Relaxed point defects in CoNi2 (Immm)

Each is one defect in a periodic cell, named by the atoms that it adds and removes. Nearby atoms may have rearranged, and its site needn't be the most stable one. Unless it was free, the lattice is the bulk crystal's, which may come from another functional.

One interstitial C atom (CCo24Ni48, net moment 77.1 μB), relaxed in r2SCAN with the lattice free:
73
Lattice="7.3572 7.0804 0 7.3572 -7.0804 0 0 -7.0804 -7.3713" pbc="T T T"
Co 7.358 -14.057 -7.365
Co 4.92 -10.617 -7.365
Co 7.358 -10.617 -7.365
Co 9.796 -10.617 -7.365
Co 4.92 -7.071 -7.365
Co 7.358 -7.072 -7.365
Co 9.796 -7.071 -7.365
Co 2.504 -7.047 -7.365
Co 12.212 -7.047 -7.365
Co 4.855 -3.561 -7.365
Co 7.358 -3.631 -7.365
Co 9.861 -3.561 -7.365
C 7.358 -1.764 -7.365
Ni 3.709 -8.844 -6.144
Ni 6.136 -8.844 -6.145
Ni 8.581 -8.844 -6.145
Ni 11.008 -8.844 -6.144
Ni 1.233 -5.307 -6.136
Ni 3.68 -5.304 -6.135
Ni 6.126 -5.301 -6.136
Ni 8.59 -5.301 -6.136
Ni 11.037 -5.304 -6.135
Ni 13.484 -5.307 -6.136
Ni 6.056 -1.764 -6.077
Ni 8.661 -1.764 -6.077
Ni 7.358 -10.618 -4.912
Ni 2.461 -7.07 -4.895
Ni 4.91 -7.072 -4.906
Ni 7.358 -7.07 -4.912
Ni 9.806 -7.072 -4.906
Ni 7.358 -3.55 -4.867
Ni 2.449 -3.536 -4.906
Ni 4.899 -3.538 -4.895
Ni 9.818 -3.538 -4.895
Ni 12.268 -3.536 -4.906
Ni 4.899 0.01 -4.895
Ni 7.358 0.023 -4.867
Co 6.134 -8.844 -3.708
Co 8.583 -8.844 -3.708
Co 3.68 -5.304 -3.679
Co 6.124 -5.304 -3.679
Co 8.592 -5.304 -3.679
Co 11.037 -5.304 -3.679
Co 3.68 -1.764 -3.679
Co 11.037 -1.764 -3.679
Co 6.124 1.776 -3.679
Co 8.592 1.776 -3.679
Co 6.134 -1.764 -3.65
Co 8.583 -1.764 -3.65
Ni 4.899 -7.07 -2.463
Ni 7.358 -7.058 -2.491
Ni 9.818 -7.07 -2.463
Ni 2.461 -3.538 -2.463
Ni 4.91 -3.536 -2.452
Ni 9.806 -3.536 -2.452
Ni 12.256 -3.538 -2.463
Ni 4.91 0.008 -2.452
Ni 9.806 0.008 -2.452
Ni 7.358 3.53 -2.491
Ni 7.358 -3.538 -2.446
Ni 7.358 0.01 -2.446
Ni 1.304 -1.764 -1.281
Ni 13.413 -1.764 -1.281
Ni 6.126 -5.307 -1.222
Ni 8.59 -5.307 -1.222
Ni 3.709 -1.764 -1.215
Ni 6.136 -1.764 -1.213
Ni 8.581 -1.764 -1.213
Ni 11.008 -1.764 -1.215
Ni 3.68 1.776 -1.223
Ni 6.126 1.779 -1.222
Ni 8.59 1.779 -1.222
Ni 11.037 1.776 -1.223

One interstitial N atom (Co24NNi48, net moment 77.5 μB), relaxed in r2SCAN with the lattice free:
73
Lattice="7.3597 7.0709 0 7.3597 -7.0709 0 0 -7.0709 -7.3797" pbc="T T T"
Co 2.477 -7.074 -7.375
Co 9.792 -7.074 -7.375
Ni 10.995 -8.867 -6.16
Ni 3.691 -8.844 -6.158
Ni 6.135 -8.847 -6.157
Ni 8.578 -8.844 -6.158
N 13.494 -7.074 -6.181
Ni 1.274 -5.281 -6.16
Ni 3.691 -5.303 -6.158
Ni 6.135 -5.3 -6.157
Ni 8.578 -5.303 -6.158
Ni 10.995 -5.281 -6.16
Ni 8.633 -1.796 -6.16
Ni 13.494 -5.231 -6.146
Ni 6.135 -1.845 -6.146
Ni 7.365 -10.605 -4.911
Ni 2.475 -7.074 -4.911
Ni 4.911 -7.074 -4.927
Ni 7.358 -7.074 -4.927
Ni 9.794 -7.074 -4.911
Ni 2.455 -3.538 -4.909
Ni 4.904 -3.543 -4.911
Ni 7.365 -3.543 -4.911
Ni 9.814 -3.538 -4.909
Ni 12.264 -3.534 -4.911
Ni 4.847 -0.003 -4.86
Ni 7.422 -0.003 -4.86
Co 6.135 -8.84 -3.702
Co 8.583 -8.842 -3.697
Co 3.686 -5.305 -3.697
Co 6.135 -5.307 -3.702
Co 8.583 -5.305 -3.697
Co 11.029 -5.299 -3.686
Co 3.669 -1.778 -3.686
Co 8.6 -1.778 -3.686
Co 11.046 -1.771 -3.697
Co 8.6 1.772 -3.686
Co 6.135 -1.805 -3.637
Co 6.135 1.799 -3.637
Ni 4.911 -7.074 -2.488
Ni 7.358 -7.074 -2.488
Ni 2.455 -3.538 -2.466
Ni 4.9 -3.539 -2.466
Ni 7.369 -3.539 -2.466
Ni 9.814 -3.538 -2.466
Ni 12.26 -3.537 -2.466
Ni 2.454 -0.003 -2.465
Ni 4.908 -0.003 -2.452
Ni 7.361 -0.003 -2.452
Ni 9.815 -0.003 -2.465
Ni 7.369 3.534 -2.466
Ni 6.135 -5.283 -1.266
Ni 13.494 -1.793 -1.266
Ni 8.597 -5.303 -1.239
Ni 1.237 -1.774 -1.239
Ni 3.684 -1.768 -1.224
Ni 6.135 -1.775 -1.218
Ni 8.585 -1.768 -1.224
Ni 11.032 -1.774 -1.239
Ni 3.684 1.763 -1.224
Ni 6.135 1.769 -1.218
Ni 8.585 1.763 -1.224
Ni 11.032 1.768 -1.239
Co 0.089 -0.003 -0.094
Co 12.18 -0.003 -0.094
Co 4.9 -3.535 -0.009
Co 7.369 -3.535 -0.009
Co 9.814 -3.538 -0.013
Co 4.919 -0.003 -0.001
Co 7.35 -0.003 -0.001
Co 4.9 3.53 -0.009
Co 7.369 3.53 -0.009
Co 9.814 3.533 -0.013

One interstitial B atom (BCo24Ni48, net moment 77.7 μB), relaxed in r2SCAN with the lattice free:
73
Lattice="7.3564 7.0912 0 7.3564 -7.0912 0 0 -7.0912 -7.3716" pbc="T T T"
Ni 3.7 -8.854 -6.156
Ni 6.142 -8.854 -6.156
Ni 8.565 -8.854 -6.154
Ni 8.633 -1.763 -6.154
Ni 10.945 -8.854 -6.057
Ni 1.243 -5.309 -6.148
Ni 3.686 -5.317 -6.142
Ni 6.156 -5.317 -6.142
Ni 8.599 -5.309 -6.148
Ni 11.042 -5.301 -6.142
Ni 13.512 -5.301 -6.142
Ni 6.253 -1.763 -6.057
Ni 7.37 -10.627 -4.915
Ni 2.472 -7.082 -4.915
Ni 4.921 -7.08 -4.917
Ni 7.37 -7.082 -4.915
Ni 9.814 -7.068 -4.904
Ni 2.458 -3.55 -4.904
Ni 4.921 -3.544 -4.894
Ni 7.384 -3.55 -4.904
Ni 9.828 -3.536 -4.915
Ni 12.277 -3.538 -4.917
Ni 4.921 0.017 -4.894
Ni 7.384 0.023 -4.904
Co 6.146 -8.854 -3.721
Co 8.599 -8.854 -3.689
Co 3.69 -5.309 -3.689
Co 6.152 -5.309 -3.689
Co 8.599 -5.309 -3.689
Co 11.046 -5.309 -3.689
Co 3.696 -1.763 -3.658
Co 6.146 -1.763 -3.658
Co 8.599 -1.763 -3.689
Co 11.052 -1.763 -3.721
Co 6.152 1.782 -3.689
Co 8.599 1.782 -3.689
Ni 4.921 -7.074 -2.485
Ni 7.384 -7.068 -2.475
Ni 2.472 -3.536 -2.464
Ni 4.921 -3.538 -2.462
Ni 7.37 -3.536 -2.464
Ni 9.814 -3.55 -2.475
Ni 12.277 -3.544 -2.485
Ni 2.472 0.01 -2.464
Ni 4.921 0.011 -2.462
Ni 7.37 0.01 -2.464
Ni 9.814 0.023 -2.475
Ni 7.384 3.542 -2.475
Ni 10.945 -1.763 -1.321
Ni 13.609 -1.763 -1.321
Ni 6.156 -5.301 -1.236
Ni 8.599 -5.309 -1.231
Ni 1.277 -1.763 -1.224
Ni 3.7 -1.763 -1.223
Ni 6.142 -1.763 -1.223
Ni 8.565 -1.763 -1.224
Ni 3.686 1.774 -1.236
Ni 6.156 1.774 -1.236
Ni 8.599 1.782 -1.231
Ni 11.042 1.79 -1.236
Co 9.794 -3.555 -0.004
Co 4.921 -3.535 -0.004
Co 7.363 -3.537 -0.004
B 12.277 -1.763 -0.004
Co 0.048 0.028 -0.004
Co 2.478 0.01 -0.004
Co 4.921 0.008 -0.004
Co 7.363 0.01 -0.004
Co 9.794 0.028 -0.004
Co 12.277 0.151 -0.004
Co 4.921 3.414 -0.004
Co 7.404 3.536 -0.004
Co 9.835 3.554 -0.004

One interstitial He atom (Co24HeNi48, net moment 78.9 μB), relaxed in r2SCAN with the lattice free:
73
Lattice="7.3571 7.0803 0.0008 7.3571 -7.0803 -0.0008 0 -7.0811 -7.3816" pbc="T T T"
Co 4.921 -10.624 -7.38
Co 7.357 -10.626 -7.372
Co 9.793 -10.624 -7.38
Co 7.357 -7.078 -7.375
Ni 3.74 -8.85 -6.159
Ni 10.974 -8.85 -6.159
Ni 6.144 -8.844 -6.152
Ni 8.57 -8.844 -6.152
Ni 1.227 -5.323 -6.157
Ni 3.687 -5.299 -6.155
Ni 6.126 -5.306 -6.16
Ni 8.588 -5.306 -6.16
Ni 11.028 -5.299 -6.155
Ni 13.488 -5.323 -6.157
He 7.357 -2.668 -6.154
Ni 5.945 -1.639 -6.155
Ni 8.769 -1.639 -6.155
Ni 7.357 -10.629 -4.934
Ni 2.484 -7.05 -4.893
Ni 4.915 -7.073 -4.913
Ni 7.357 -7.066 -4.912
Ni 9.8 -7.073 -4.913
Ni 12.23 -7.05 -4.893
Ni 2.442 -3.546 -4.917
Ni 4.899 -3.538 -4.911
Ni 9.816 -3.538 -4.911
Ni 12.272 -3.546 -4.917
Ni 7.357 -0.007 -4.915
Ni 7.357 -3.677 -4.735
Co 6.132 -8.848 -3.702
Co 8.582 -8.848 -3.702
Co 3.679 -5.301 -3.684
Co 6.104 -5.34 -3.655
Co 8.611 -5.34 -3.655
Co 11.035 -5.301 -3.684
Co 3.674 -1.777 -3.695
Co 6.126 -1.765 -3.672
Co 8.588 -1.765 -3.672
Co 11.04 -1.777 -3.695
Co 6.127 1.763 -3.702
Co 8.587 1.763 -3.702
Ni 7.357 -7.096 -2.458
Ni 2.449 -3.535 -2.467
Ni 4.908 -3.535 -2.461
Ni 9.806 -3.535 -2.461
Ni 12.265 -3.535 -2.467
Ni 2.457 -0.01 -2.462
Ni 4.896 -0.009 -2.463
Ni 7.357 -0.009 -2.474
Ni 9.818 -0.009 -2.463
Ni 12.257 -0.01 -2.462
Ni 7.357 3.537 -2.527
Ni 7.357 -3.534 -2.405
Ni 6.108 1.737 -1.259
Ni 8.607 1.737 -1.259
Ni 6.128 -5.316 -1.221
Ni 8.586 -5.316 -1.221
Ni 1.229 -1.773 -1.232
Ni 3.68 -1.776 -1.223
Ni 6.128 -1.763 -1.213
Ni 8.586 -1.763 -1.213
Ni 11.035 -1.776 -1.223
Ni 13.485 -1.773 -1.232
Ni 3.678 1.782 -1.23
Ni 11.036 1.782 -1.23
Co 7.357 3.396 -0.214
Co 7.357 -7.075 -0.013
Co 2.485 0.029 -0.021
Co 4.911 0.005 -0.003
Co 9.803 0.005 -0.003
Co 12.229 0.029 -0.021
Co 4.893 3.542 0
Co 9.821 3.542 0
